Relaxed crystal structures

Si3As4 (P-43m), relaxed in r2SCAN+rVV10:
{"group": "P-43m", "cell": {"a": 5.307}, "sites": [["Si", "3c", 0, 0.5, 0.5], ["As", "4e", 0.223, 0.223, 0.223]]}

Bi(N3)3 (P-1), relaxed in r2SCAN+rVV10:
{"group": "P-1", "cell": {"a": 6.397, "b": 6.746, "c": 6.794, "alpha": 79.99, "beta": 68.96, "gamma": 82.74}, "sites": [["Bi", "2i", 0.1884, 0.4156, 0.197], ["N", "2i", 0.1199, 0.6728, 0.4263], ["N", "2i", 0.1373, 0.3875, 0.8542], ["N", "2i", 0.192, 0.8359, 0.3539], ["N", "2i", 0.1857, 0.9131, 0.7898], ["N", "2i", 0.2655, 0.9895, 0.2849], ["N", "2i", 0.2759, 0.3389, 0.6922], ["N", "2i", 0.2883, 0.8006, 0.8706], ["N", "2i", 0.3942, 0.6772, 0.9571], ["N", "2i", 0.4006, 0.295, 0.535]]}

Sn3N4 (Fd-3m), relaxed in r2SCAN+rVV10:
{"group": "Fd-3m", "origin": 2, "cell": {"a": 9.016}, "sites": [["Sn", "8a", 0.125, 0.125, 0.125], ["Sn", "16d", 0.5, 0.5, 0.5], ["N", "32e", 0.2589, 0.2589, 0.2589]]}

C2N2 (Pbca), relaxed in r2SCAN+rVV10:
{"group": "Pbca", "cell": {"a": 6.039, "b": 6.976, "c": 6.066}, "sites": [["C", "8c", 0.0937, 0.0486, 0.0303], ["N", "8c", 0.2523, 0.13, 0.0812]]}

C2N2 (Pa-3), relaxed in r2SCAN+rVV10:
{"group": "Pa-3", "cell": {"a": 6.443}, "sites": [["C", "8c", 0.0614, 0.0614, 0.0614], ["N", "8c", 0.1649, 0.1649, 0.1649]]}

Ge3P4 (P-43m), relaxed in r2SCAN+rVV10:
{"group": "P-43m", "cell": {"a": 5.203}, "sites": [["Ge", "3c", 0, 0.5, 0.5], ["P", "4e", 0.2216, 0.2216, 0.2216]]}
